Relaxed surfaces of ZnCa7Cu8O16 (P4mm)

Miller indices refer to the conventional cell with roughly a = 7.7 Å, c = 6.3 Å. A slab's termination, or an adsorbate's site, needn't be the most stable one. Unless it was free, the lattice is the bulk crystal's, which may come from another functional.

A (101) slab (21 Ca, 24 Cu, 48 O and 3 Zn atoms), relaxed in r2SCAN with the first 36 atoms held:
96
Lattice="7.6612 0 0 0 9.9253 0 0 0 29.4671" pbc="T T F"
O 1.861 8.943 12.216
O 5.8 8.943 12.216
O 1.924 4.116 12.381
O 5.737 4.116 12.381
O 0 2.563 13.45
O 0 7.506 13.399
Ca 3.831 0.115 13.549
Ca 0 5.056 13.522
Cu 1.915 7.541 13.525
Cu 5.747 7.541 13.525
Cu 1.906 2.606 13.574
O 3.831 2.644 13.593
Cu 5.755 2.606 13.574
Ca 3.831 5.096 13.571
O 3.831 7.611 13.582
Ca 0 0.22 13.676
O 1.952 1.056 14.691
O 5.709 1.056 14.691
O 1.897 6.118 14.812
O 5.765 6.118 14.812
O 0 4.466 15.903
O 0 9.475 15.932
Ca 3.831 2.099 15.957
Cu 1.915 4.583 15.962
O 3.831 4.625 16.041
Cu 5.747 4.583 15.962
Ca 0 7.084 15.984
Ca 3.831 7.116 16.023
Cu 1.906 9.588 15.998
O 3.831 9.6 16.039
Cu 5.755 9.588 15.998
Zn 0 2.382 16.301
O 1.861 3.029 17.086
O 5.8 3.029 17.086
O 1.924 8.128 17.251
O 5.737 8.128 17.251
O 1.863 0.015 7.955
O 5.798 0.015 7.955
O 0 3.63 8.516
O 3.83 3.605 8.499
Ca 3.831 0.826 8.623
Cu 1.911 3.413 8.61
Cu 5.75 3.413 8.61
Ca 0 0.89 8.713
Ca 3.831 5.899 8.672
O 3.831 8.344 8.845
Cu 1.899 8.379 8.819
Cu 5.762 8.379 8.82
Ca 0 5.95 8.885
O 0 8.366 9.315
O 1.982 6.647 9.541
O 5.679 6.647 9.541
O 1.929 2.127 10.054
O 5.732 2.127 10.054
Cu 1.918 0.605 11.134
Cu 5.743 0.605 11.134
Ca 0 3.054 11.114
Ca 3.831 3.064 11.124
O 0 5.468 11.095
Cu 1.909 5.522 11.102
Cu 5.752 5.522 11.102
O 3.831 5.579 11.148
Ca 3.831 7.993 11.144
O 0 0.621 11.192
O 3.831 0.555 11.165
Zn 0 8.366 11.345
O 0 1.566 18.308
O 0 6.578 18.275
Cu 1.918 1.661 18.401
O 3.831 1.703 18.437
Cu 5.744 1.661 18.401
Ca 3.831 4.134 18.4
Cu 1.911 6.595 18.446
Cu 5.75 6.595 18.446
Ca 0 9.019 18.393
Ca 3.831 9.085 18.44
O 3.831 6.681 18.459
Ca 0 4.255 18.608
O 2.013 5.016 19.452
O 5.648 5.016 19.452
O 1.946 0.377 19.835
O 5.715 0.377 19.836
Ca 0 1.191 20.694
Ca 3.83 1.246 20.751
O 3.83 8.703 20.803
O 0 8.816 20.812
Cu 1.889 3.825 20.944
Cu 5.772 3.824 20.944
Ca 3.831 6.277 20.936
Cu 1.922 8.643 20.886
Cu 5.739 8.643 20.886
O 0 3.423 20.961
O 3.831 3.551 21.105
Zn 0 6.859 21.683
O 1.81 6.964 21.74
O 5.851 6.965 21.741

A (101) slab (21 Ca, 24 Cu, 48 O and 3 Zn atoms, net moment 0.2 μB), relaxed in r2SCAN with the first 36 atoms held:
96
Lattice="7.6612 0 0 0 9.9253 0 0 0 29.6322" pbc="T T F"
O 1.952 6.97 12.26
O 5.709 6.97 12.26
O 1.897 2.106 12.381
O 5.765 2.106 12.381
O 0 0.454 13.472
Cu 1.915 0.571 13.531
Cu 5.747 0.571 13.531
O 0 5.463 13.501
Ca 3.831 8.013 13.526
O 3.831 0.614 13.61
Ca 0 3.072 13.553
Ca 3.831 3.104 13.592
Cu 1.906 5.577 13.567
O 3.831 5.588 13.608
Cu 5.755 5.577 13.567
Zn 0 8.295 13.87
O 1.861 8.943 14.655
O 5.8 8.943 14.655
O 1.924 4.116 14.82
O 5.737 4.116 14.82
O 0 7.506 15.839
O 0 2.563 15.89
Ca 3.831 0.115 15.988
Cu 1.906 2.606 16.014
O 3.831 2.644 16.033
Cu 5.755 2.606 16.014
Ca 0 5.056 15.962
Ca 3.831 5.096 16.011
Cu 1.915 7.541 15.965
Cu 5.747 7.541 15.965
O 3.831 7.611 16.022
Ca 0 0.22 16.116
O 1.952 1.056 17.131
O 5.709 1.056 17.131
O 1.897 6.118 17.251
O 5.765 6.118 17.251
O 5.724 8.09 7.806
O 3.84 1.61 8.631
O 7.637 1.75 8.648
Cu 5.847 6.456 8.612
Cu 1.915 1.582 8.697
Cu 5.736 1.568 8.651
Ca 3.907 3.95 8.661
Cu 1.899 6.252 8.791
Ca 3.959 8.869 8.782
Ca 7.502 8.931 8.771
O 3.77 6.325 8.863
O 0.123 6.684 8.946
Zn 7.568 3.697 9.059
O 1.759 4.256 9.184
O 5.933 4.691 9.431
O 1.875 9.857 9.808
O 5.763 0.086 10.065
Cu 1.913 3.438 10.973
O 3.835 3.662 11.034
Ca 3.849 1.07 11.117
Cu 5.757 3.523 11.06
Cu 1.892 8.485 11.114
O 3.835 8.553 11.149
Ca 7.659 1.033 11.151
O 0.01 3.576 11.168
Ca 3.858 6.068 11.185
Cu 5.762 8.545 11.228
Ca 7.638 6.142 11.252
O 7.652 8.549 11.272
Ca 3.822 2.147 18.42
Cu 1.883 4.551 18.427
Cu 5.793 4.571 18.399
O 0.004 4.78 18.438
Ca 3.782 7.098 18.43
Cu 1.933 9.627 18.44
O 3.839 4.557 18.501
Ca 0.029 7.107 18.46
O 3.843 9.551 18.464
Cu 5.749 9.682 18.546
O 0.015 9.822 18.529
Zn 0.043 1.954 18.839
O 5.987 2.912 19.279
O 1.712 2.904 19.441
O 1.882 8.132 19.626
O 5.8 8.469 20.064
O 3.838 6.796 20.74
O 3.864 1.824 20.794
Cu 5.728 1.846 20.844
Cu 1.911 6.651 20.843
O 0.003 6.789 20.766
Cu 1.919 1.679 20.948
Ca 0.02 4.267 20.884
Cu 5.758 6.732 20.885
Ca 3.708 9.189 20.872
O 7.595 1.662 21.002
Ca 3.809 4.325 20.97
Ca 0.179 9.192 20.982
O 5.757 5.079 21.571
O 1.902 5.085 21.693
O 1.993 0.165 21.91

A (102) slab (28 Ca, 32 Cu, 64 O and 4 Zn atoms, net moment 0.6 μB), relaxed in r2SCAN with the first 44 atoms held:
128
Lattice="7.6612 0 0 0 16.5709 0 0 0 26.6948" pbc="T T F"
O 1.861 2.953 11.694
O 5.8 2.953 11.694
O 1.952 11.259 11.742
O 5.709 11.259 11.742
Ca 0 7.153 11.832
Ca 0 15.425 11.8
Ca 3.831 7.172 11.879
Ca 3.831 15.449 11.858
O 0 1.232 12.402
Cu 1.915 1.229 12.534
Cu 5.747 1.229 12.534
O 0 9.453 12.485
O 3.831 1.279 12.608
Cu 1.906 9.543 12.581
O 3.831 9.541 12.624
Cu 5.755 9.543 12.581
Ca 3.831 3.611 13.291
Ca 3.831 11.883 13.258
O 1.897 16.062 13.345
O 5.765 16.062 13.345
Ca 0 3.674 13.443
O 1.924 7.778 13.35
O 5.737 7.778 13.35
Zn 0 12.053 13.67
O 0 5.98 13.915
O 0 14.161 13.902
Cu 1.906 5.984 14.047
Cu 5.755 5.984 14.047
Cu 1.915 14.256 13.993
Cu 5.747 14.256 13.993
O 3.831 6.015 14.076
O 3.831 14.273 14.081
O 1.861 12.44 14.611
O 5.8 12.44 14.611
Ca 0 0.069 14.749
O 1.952 4.175 14.659
O 5.709 4.175 14.659
Ca 0 8.341 14.717
Ca 3.831 0.088 14.796
Ca 3.831 8.365 14.776
O 0 10.719 15.32
O 0 2.369 15.402
Cu 1.915 10.716 15.451
Cu 5.747 10.716 15.451
Ca 7.537 1.452 7.697
O 5.586 5.392 7.731
O 5.668 13.689 7.739
O 0.052 3.681 7.819
O 0.067 11.798 7.946
Zn 7.581 9.852 8.031
Cu 5.612 3.634 8.139
Cu 1.959 11.66 8.097
Cu 5.609 11.903 8.072
Cu 1.867 3.422 8.247
O 3.667 3.685 8.42
O 3.711 12.022 8.389
Ca 7.477 5.794 8.794
O 7.625 8.105 8.848
O 5.815 10.146 8.923
Ca 7.504 14.029 8.893
O 5.844 1.894 8.968
Ca 3.908 5.919 9.023
Ca 3.952 14.227 9.03
O 1.729 10.037 9.057
O 7.602 16.283 9.094
O 1.48 1.83 9.232
Cu 1.868 8.215 9.435
Cu 5.704 8.291 9.458
Cu 5.712 0.048 9.556
Cu 1.815 16.548 9.555
O 3.758 0.018 9.733
O 3.777 8.227 9.745
O 1.772 6.47 10.177
Ca 3.816 10.562 10.229
O 1.867 14.757 10.219
Ca 3.82 2.301 10.265
O 5.825 6.621 10.453
O 5.75 14.908 10.503
Ca 7.649 10.835 10.618
Zn 0.031 2.537 10.665
O 7.639 4.625 10.924
Cu 1.898 4.736 11.009
Cu 5.744 4.766 11.092
Cu 1.914 13.052 11.101
O 7.646 13.071 11.076
O 3.823 4.874 11.213
Cu 5.735 13.083 11.193
O 3.827 13.169 11.232
Cu 1.889 2.461 15.45
O 3.82 2.468 15.536
O 3.824 10.775 15.52
Cu 5.774 2.506 15.563
O 1.938 0.631 16.136
Ca 3.82 4.742 16.139
O 1.923 8.924 16.138
Ca 3.811 13.037 16.123
O 5.735 9.066 16.416
Ca 7.66 13.208 16.432
O 5.712 0.784 16.453
O 7.631 15.519 16.827
Cu 1.914 7.204 17.031
O 7.634 7.215 16.967
Cu 1.884 15.47 17.01
Cu 5.717 7.296 17.077
Cu 5.738 15.554 17.051
O 3.82 7.34 17.308
O 3.82 15.631 17.293
Zn 7.645 5.294 17.482
Ca 0.139 1.33 17.585
Ca 0.156 9.567 17.616
O 2.022 13.617 17.635
O 5.594 13.745 17.559
Ca 3.677 1.393 17.661
Ca 3.688 9.696 17.668
O 5.659 5.555 17.76
O 1.952 5.411 17.855
O 7.572 11.748 18.217
O 7.573 3.537 18.308
Cu 5.788 12.018 18.402
O 3.876 3.64 18.463
Cu 5.734 3.601 18.451
Cu 1.843 11.811 18.485
O 3.925 11.899 18.511
Cu 1.877 3.495 18.555
O 1.883 1.689 18.91
O 1.894 10.016 18.899
Ca 3.775 14.09 18.92
Ca 3.805 5.811 18.994

A (100) slab (14 Ca, 16 Cu, 32 O and 2 Zn atoms), relaxed in r2SCAN with the first 24 atoms held:
64
Lattice="6.3102 0 0 0 7.6612 0 0 0 30.3509" pbc="T T F"
Zn 0.427 0 13.265
Ca 3.338 0 13.265
O 1.446 1.861 13.265
O 4.653 1.952 13.265
Ca 3.173 3.831 13.265
Ca 6.293 3.831 13.265
O 4.653 5.709 13.265
O 1.446 5.8 13.265
O 1.446 0 15.126
O 4.653 0 15.218
Cu 1.566 1.915 15.18
Cu 4.775 1.906 15.171
O 1.654 3.831 15.162
O 4.815 3.831 15.189
Cu 1.566 5.747 15.18
Cu 4.775 5.755 15.171
Ca 3.173 0 17.096
Ca 6.293 0 17.096
O 1.654 1.897 17.096
O 4.815 1.924 17.096
Ca 0.046 3.831 17.096
Ca 3.223 3.831 17.096
O 4.815 5.737 17.096
O 1.654 5.765 17.096
O 4.989 0 7.534
Cu 4.986 1.908 7.64
Cu 4.986 5.754 7.64
O 4.947 3.831 7.72
Ca 3.324 0 9.295
O 1.775 1.941 9.402
O 1.775 5.721 9.402
Ca 0.227 0 9.496
Ca 0.182 3.831 9.507
Ca 3.336 3.83 9.488
O 4.94 1.774 9.568
O 4.94 5.887 9.568
O 2.103 0 11.284
Cu 1.745 1.898 11.319
O 4.849 3.831 11.311
Cu 1.745 5.763 11.319
Cu 4.965 1.869 11.434
O 1.679 3.831 11.394
Cu 4.965 5.793 11.434
O 5.466 0 11.668
O 4.521 0 18.95
O 1.702 3.831 18.918
Cu 1.677 1.906 19.013
Cu 4.856 1.876 19.036
Cu 1.677 5.755 19.013
Cu 4.856 5.785 19.036
O 4.862 3.83 19.085
O 1.338 0 19.203
Ca 0.235 3.83 20.754
Ca 3.19 0 20.937
Zn 6.259 -0.001 20.863
O 5.17 1.753 20.919
O 2.037 2.076 20.865
O 2.036 5.585 20.865
O 5.17 5.907 20.919
Ca 3.439 3.831 20.951
O 1.226 0 22.453
Cu 1.326 1.935 22.62
Cu 1.326 5.726 22.62
O 1.23 3.83 22.858

A (112) slab (28 Ca, 32 Cu, 64 O and 4 Zn atoms, net moment 0.8 μB), relaxed in r2SCAN with the first 50 atoms held:
128
Lattice="10.8345 0 0 0 12.5382 0 0 0 25.9304" pbc="T T F"
Ca 5.417 0.174 11.008
Zn 0 6.567 11.22
O 4.037 2.029 11.449
O 6.798 2.029 11.449
O 1.316 8.216 11.437
O 9.518 8.216 11.437
O 1.348 2.083 11.606
O 9.486 2.083 11.606
O 4.05 8.366 11.591
O 6.785 8.366 11.591
Ca 2.709 4.002 12.199
Ca 8.126 4.002 12.199
Cu 2.708 7.14 12.203
Cu 8.127 7.14 12.203
Ca 2.709 10.289 12.229
Ca 8.126 10.289 12.229
Cu 2.722 0.898 12.25
Cu 8.113 0.898 12.25
O 1.316 5.942 12.762
O 9.518 5.942 12.762
O 4.037 12.181 12.839
O 6.798 12.181 12.839
O 4.05 6.002 12.968
O 6.785 6.002 12.968
O 1.348 12.291 12.963
O 9.486 12.291 12.963
Ca 0 1.694 13.617
Cu 0 4.8 13.566
Cu 5.417 4.798 13.567
Ca 5.417 7.974 13.636
Cu 0 11.084 13.62
Cu 5.417 11.107 13.607
Ca 0 8.031 13.734
Zn 5.417 1.886 13.946
O 4.101 3.535 14.164
O 6.733 3.535 14.164
O 1.381 9.886 14.176
O 9.454 9.886 14.176
O 1.368 3.684 14.317
O 9.467 3.684 14.317
O 4.069 9.94 14.332
O 6.766 9.94 14.332
Cu 2.71 2.458 14.93
Cu 8.125 2.458 14.93
Ca 2.709 11.859 14.925
Ca 8.126 11.859 14.925
Ca 2.709 5.608 14.955
Ca 8.126 5.608 14.955
Cu 2.696 8.755 14.977
Cu 8.139 8.755 14.977
O 10.052 9.152 7.69
O 6.062 2.802 7.884
Cu 5.209 1.255 7.985
Cu 0.458 7.948 7.962
O 4.016 12.386 7.97
Ca 0.165 5.024 8.212
Ca 5.65 4.893 8.309
O 1.716 6.699 8.287
Ca 10.748 11.122 8.264
Zn 5.348 11.084 8.418
Cu 10.776 1.674 8.495
Cu 5.663 8.054 8.556
O 1.368 0.535 8.826
O 9.817 3.222 8.84
O 7.058 6.675 8.762
O 9.371 0.35 8.884
O 6.567 9.703 8.927
O 6.566 0.095 8.97
O 4.319 6.82 8.958
Ca 7.829 2.137 9.247
Ca 8.566 8.387 9.233
Cu 2.714 11.738 9.223
Cu 2.843 5.572 9.318
Cu 8.057 11.594 9.339
O 9.879 6.3 9.53
Ca 2.731 2.321 9.569
Ca 2.763 8.524 9.556
Cu 8.263 5.486 9.665
O 1.484 4.22 9.824
O 4.124 10.631 10.049
O 4.122 4.395 10.108
O 1.365 10.637 10.085
O 9.387 10.613 10.225
O 6.867 4.423 10.26
Cu 0.014 3.057 10.562
Cu 5.45 9.353 10.67
Cu 10.825 9.449 10.803
Cu 5.45 3.212 10.861
Ca 10.802 0.067 10.972
Ca 5.456 6.352 10.99
O 4.118 1.217 15.328
O 6.755 1.217 15.489
O 1.403 7.444 15.463
O 9.417 7.418 15.518
O 1.388 1.219 15.604
O 4.066 7.569 15.551
O 9.498 1.372 15.78
O 6.733 7.768 15.889
Cu 5.329 0.129 16.299
Cu 0.039 6.446 16.329
Cu 0.007 0.16 16.423
Ca 0.072 3.439 16.403
Cu 5.409 6.482 16.4
Ca 5.286 9.696 16.394
Ca 5.504 3.425 16.72
O 1.451 5.344 16.949
O 4.024 5.295 16.935
O 6.842 5.383 16.931
O 3.823 11.655 16.938
O 6.696 11.551 17.002
O 9.535 5.292 17.052
O 9.445 11.585 17.061
O 1.208 11.645 17.464
Ca 7.999 0.878 17.563
Ca 8.293 7.231 17.577
Ca 2.671 7.34 17.606
Cu 2.684 4.075 17.654
Cu 8.164 4.236 17.679
Cu 2.634 10.382 17.684
Cu 7.987 10.443 17.674
Ca 2.591 1.055 17.75
Zn 10.65 10.108 17.853
O 3.891 2.82 18.044
O 3.906 9.163 18.014
O 7.264 2.797 18.111
O 1.387 2.911 18.088
O 1.397 9.137 18.137
O 9.03 9.156 18.334
